Relaxed structures from a DFT study of these cases, among others:
- the reaction AlH* + F* + H2(g) → AlH2* + HF(g) at a top Al atom (originally bonded to 4 F and 2 O) on amorphous AlOF
- the reaction AlH2* + F* → Al vacancy + AlH2F(g) at a top Al atom (originally bonded to 4 F and 2 O) on amorphous AlOF
- the reaction Al* + 3 F* → Al vacancy + AlF3(g) at a top Al atom (originally bonded to 4 F and 2 O) on amorphous AlOF
- the reaction Al* + 3 F* + 2 H2(g) → Al vacancy + AlH2F(g) + 2 HF(g) at a top Al atom (originally bonded to 4 F and 2 O) on amorphous AlOF
- the vacancy left by removing a top Al atom (originally bonded to 4 F and 2 O) and 3 F on amorphous AlOF
- gaseous AlH2F
- the reaction AlH* + F* + SiH4(g) → AlH2* + SiH3F(g) at a top Al atom (originally bonded to 4 F and 2 O) on amorphous AlOF
- the reaction Al* + 3 F* + 2 SiH4(g) → Al vacancy + AlH2F(g) + 2 SiH3F(g) at a top Al atom (originally bonded to 4 F and 2 O) on amorphous AlOF

They can include metastable forms and reference structures, such as a clean host or a free molecule. Learned potentials proposed many of the starting structures, and made any amorphous part.

A slab (Al36F34H2O36), relaxed in r2SCAN+rVV10 with the first 50 atoms held:
108
Lattice="11.8 0 0 0 11.8 0 0 0 30" pbc="T T F"
F 10.697 7.894 6
F 9.956 0.698 6.312
F 0.081 10.541 6.388
F 7.578 2.884 6.626
F 10.168 3.12 6.922
Al 11.182 9.065 7.038
F 0.736 4.896 7.112
F 4.406 11.67 7.09
F 0.494 1.266 7.216
F 5.581 4.692 7.21
Al 8.903 1.732 7.39
Al 10.992 11.716 7.613
F 3.149 5.864 7.743
O 7.801 0.434 7.751
O 10.007 10.14 7.834
Al 11.315 3.894 7.93
F 7.989 8.231 7.868
F 2.638 10.022 7.952
Al 6.657 3.512 8.078
O 0.449 8.503 8.326
O 5.63 2.116 8.474
Al 1.987 4.706 8.517
Al 3.735 11.307 8.586
O 10.121 1.186 8.706
Al 4.669 5.369 8.722
Al 6.506 0.613 8.793
F 8.25 3.054 8.789
O 0.904 3.211 8.783
F 10.396 4.955 8.819
Al 1.187 1.349 8.881
O 0.516 11.398 8.9
O 2.969 1.115 9.017
O 3.532 3.892 8.958
O 5.281 7.063 9.12
Al 8.951 9.459 9.069
Al 6.886 7.761 9.151
Al 1.305 9.852 9.228
F 1.041 6.029 9.378
O 5.343 11.234 9.398
Al 4.187 2.355 9.492
O 6.14 4.533 9.494
Al 11.675 7.544 9.806
O 9.956 8.141 9.762
O 7.263 9.385 9.835
O 7.86 6.577 10.014
F 2.766 10.49 10.148
Al 9.255 0.782 10.188
F 3.42 5.972 10.242
F 9.342 10.8 10.253
O 7.462 0.971 10.381
F 0.791 1.448 10.611
O 0.752 8.884 10.706
Al 5.927 10.289 10.815
Al 6.999 5.253 10.908
Al 4.444 7.221 10.901
O 4.895 8.906 11.009
O 4.961 2.033 11.076
O 11.01 6.384 11.147
Al 9.282 7.041 11.052
Al 6.71 2.126 11.528
F 2.428 3.421 11.517
O 10.031 1.22 11.631
O 5.584 6.064 11.684
F 11.789 3.505 11.761
O 7.47 3.693 11.754
O 4.712 11.151 11.996
F 2.655 1.083 12.159
Al 1.137 2.152 12.163
Al 11.665 5.2 12.248
O 3.213 7.793 12.217
O 8.265 5.94 12.298
Al 3.749 9.599 12.285
O 9.189 8.199 12.42
Al 0.659 9.342 12.39
F 6.945 9.928 12.402
Al 4.523 1.041 12.603
O 2.114 10.245 12.843
Al 10.598 0.223 12.881
O 1.462 5.416 12.92
O 10.988 10.225 12.876
O 6.376 1.245 13.054
Al 2.857 4.146 13.112
O 0.447 0.833 13.202
F 4.111 2.874 13.349
Al 8.364 4.436 13.309
F 10.339 4.794 13.269
F 0.704 7.856 13.258
Al 9.299 9.716 13.33
Al 5.493 5.945 13.441
Al 2.417 6.847 13.482
Al 8.175 7.264 13.649
O 8.984 11.486 13.613
F 1.651 2.984 13.739
O 3.797 5.529 13.67
Al 1.904 11.709 13.849
O 6.362 7.443 13.851
F 4.684 9.365 13.867
H 6.509 4.777 13.95
Al 6.448 9.237 14.031
F 3.599 0.448 14.148
Al 7.478 0.485 14.214
H 8.582 3.138 14.168
O 8.192 8.933 14.489
F 8.619 5.957 14.701
F 6.49 10.881 14.733
F 2.516 7.466 15.019
F 1.382 11.274 15.352
F 7.748 1.262 15.632

A slab (Al36F34H2O36), relaxed in r2SCAN+rVV10 with the first 50 atoms held:
108
Lattice="11.8 0 0 0 11.8 0 0 0 30" pbc="T T F"
F 10.697 7.894 6
F 9.956 0.698 6.312
F 0.081 10.541 6.388
F 7.578 2.884 6.626
F 10.168 3.12 6.922
Al 11.182 9.065 7.038
F 0.736 4.896 7.112
F 4.406 11.67 7.09
F 0.494 1.266 7.216
F 5.581 4.692 7.21
Al 8.903 1.732 7.39
Al 10.992 11.716 7.613
F 3.149 5.864 7.743
O 7.801 0.434 7.751
O 10.007 10.14 7.834
Al 11.315 3.894 7.93
F 7.989 8.231 7.868
F 2.638 10.022 7.952
Al 6.657 3.512 8.078
O 0.449 8.503 8.326
O 5.63 2.116 8.474
Al 1.987 4.706 8.517
Al 3.735 11.307 8.586
O 10.121 1.186 8.706
Al 4.669 5.369 8.722
Al 6.506 0.613 8.793
F 8.25 3.054 8.789
O 0.904 3.211 8.783
F 10.396 4.955 8.819
Al 1.187 1.349 8.881
O 0.516 11.398 8.9
O 2.969 1.115 9.017
O 3.532 3.892 8.958
O 5.281 7.063 9.12
Al 8.951 9.459 9.069
Al 6.886 7.761 9.151
Al 1.305 9.852 9.228
F 1.041 6.029 9.378
O 5.343 11.234 9.398
Al 4.187 2.355 9.492
O 6.14 4.533 9.494
Al 11.675 7.544 9.806
O 9.956 8.141 9.762
O 7.263 9.385 9.835
O 7.86 6.577 10.014
F 2.766 10.49 10.148
Al 9.255 0.782 10.188
F 3.42 5.972 10.242
F 9.342 10.8 10.253
O 7.462 0.971 10.381
F 0.75 1.435 10.6
O 0.769 8.871 10.709
Al 5.938 10.298 10.807
Al 7.006 5.248 10.916
Al 4.469 7.202 10.938
O 4.952 2.032 11.063
O 11.006 6.373 11.149
Al 9.28 7.035 11.053
O 5.011 8.866 11.137
Al 6.694 2.15 11.496
F 2.424 3.398 11.505
O 10.006 1.144 11.669
O 7.489 3.681 11.742
O 5.584 6.023 11.716
F 11.789 3.462 11.77
F 2.669 1.063 12.069
O 4.728 11.126 12.053
Al 1.147 2.099 12.154
Al 11.658 5.167 12.235
F 7.196 10.498 12.168
O 8.245 5.922 12.29
O 3.25 7.758 12.26
O 9.152 8.179 12.43
Al 0.73 9.285 12.404
Al 3.865 9.535 12.441
Al 4.469 1.041 12.575
Al 10.63 0.132 12.883
O 1.456 5.372 12.916
O 11.048 10.135 12.937
O 2.173 10.179 12.91
O 6.362 1.241 13.013
Al 2.838 4.102 13.106
O 0.475 0.758 13.188
F 10.324 4.751 13.242
F 0.724 7.789 13.246
F 4.103 2.825 13.333
Al 8.361 4.423 13.332
Al 9.375 9.597 13.442
Al 5.486 5.858 13.478
Al 2.424 6.793 13.499
Al 7.323 11.688 13.486
Al 8.109 7.234 13.637
F 1.651 2.924 13.73
O 3.784 5.462 13.69
O 9.052 11.382 13.673
H 6.5 4.662 13.925
Al 1.88 11.624 13.913
O 6.341 7.307 13.996
F 4.765 9.301 13.985
F 3.529 0.458 14.142
H 8.558 3.122 14.206
O 8.184 8.852 14.54
F 8.621 5.904 14.665
F 6.54 10.819 14.738
Al 6.347 8.918 14.868
F 2.493 7.411 15.034
F 1.313 11.221 15.404
F 5.958 8.773 16.453

A slab (Al36F34H2O36), relaxed in r2SCAN+rVV10 with the first 50 atoms held:
108
Lattice="11.8 0 0 0 11.8 0 0 0 30" pbc="T T F"
F 10.697 7.894 6
F 9.956 0.698 6.312
F 0.081 10.541 6.388
F 7.578 2.884 6.626
F 10.168 3.12 6.922
Al 11.182 9.065 7.038
F 0.736 4.896 7.112
F 4.406 11.67 7.09
F 0.494 1.266 7.216
F 5.581 4.692 7.21
Al 8.903 1.732 7.39
Al 10.992 11.716 7.613
F 3.149 5.864 7.743
O 7.801 0.434 7.751
O 10.007 10.14 7.834
Al 11.315 3.894 7.93
F 7.989 8.231 7.868
F 2.638 10.022 7.952
Al 6.657 3.512 8.078
O 0.449 8.503 8.326
O 5.63 2.116 8.474
Al 1.987 4.706 8.517
Al 3.735 11.307 8.586
O 10.121 1.186 8.706
Al 4.669 5.369 8.722
Al 6.506 0.613 8.793
F 8.25 3.054 8.789
O 0.904 3.211 8.783
F 10.396 4.955 8.819
Al 1.187 1.349 8.881
O 0.516 11.398 8.9
O 2.969 1.115 9.017
O 3.532 3.892 8.958
O 5.281 7.063 9.12
Al 8.951 9.459 9.069
Al 6.886 7.761 9.151
Al 1.305 9.852 9.228
F 1.041 6.029 9.378
O 5.343 11.234 9.398
Al 4.187 2.355 9.492
O 6.14 4.533 9.494
Al 11.675 7.544 9.806
O 9.956 8.141 9.762
O 7.263 9.385 9.835
O 7.86 6.577 10.014
F 2.766 10.49 10.148
Al 9.255 0.782 10.188
F 3.42 5.972 10.242
F 9.342 10.8 10.253
O 7.462 0.971 10.381
F 0.989 1.394 10.722
O 0.837 8.807 10.677
Al 5.895 10.262 10.796
Al 7.011 5.23 10.911
Al 4.463 7.173 10.938
O 4.953 1.931 11.059
O 10.961 6.401 11.121
Al 9.247 7.069 11.1
O 4.949 8.851 11.121
F 2.7 3.405 11.216
Al 6.68 2.1 11.517
F 11.457 3.533 11.472
O 10.245 1.129 11.639
O 7.478 3.615 11.707
O 5.569 5.981 11.703
O 4.621 11.096 12.047
Al 0.108 1.928 12.101
F 7.09 10.469 12.137
Al 11.563 5.188 12.186
O 8.18 5.842 12.284
O 3.24 7.674 12.268
Al 0.658 9.136 12.375
Al 3.774 9.473 12.427
Al 4.546 0.994 12.581
O 9.1 8.065 12.565
O 10.959 9.973 12.669
Al 2.703 3.926 12.827
O 1.389 5.241 12.756
Al 10.485 11.622 12.846
O 2.06 10.074 12.927
O 6.372 1.144 13.025
F 1.324 2.747 13.184
F 0.711 7.625 13.184
O 0.244 0.559 13.267
F 3.976 2.674 13.277
Al 8.251 4.371 13.342
F 10.347 4.79 13.31
Al 5.322 5.752 13.436
Al 2.372 6.626 13.423
O 3.667 5.246 13.548
Al 7.257 11.511 13.545
F 3.103 0.576 13.638
Al 7.967 7.13 13.69
O 8.986 11.227 13.667
Al 9.461 9.335 13.791
F 6.424 4.477 13.905
Al 1.646 11.468 13.941
F 4.658 9.251 13.964
H 8.691 3.042 14.087
O 6.16 7.129 14.069
O 7.887 8.782 14.519
H 8.476 5.84 14.637
F 6.363 10.8 14.795
Al 6.149 8.771 14.907
F 2.487 7.179 14.979
F 10.54 9.012 15.018
F 1.471 11.253 15.546
F 5.669 8.693 16.47
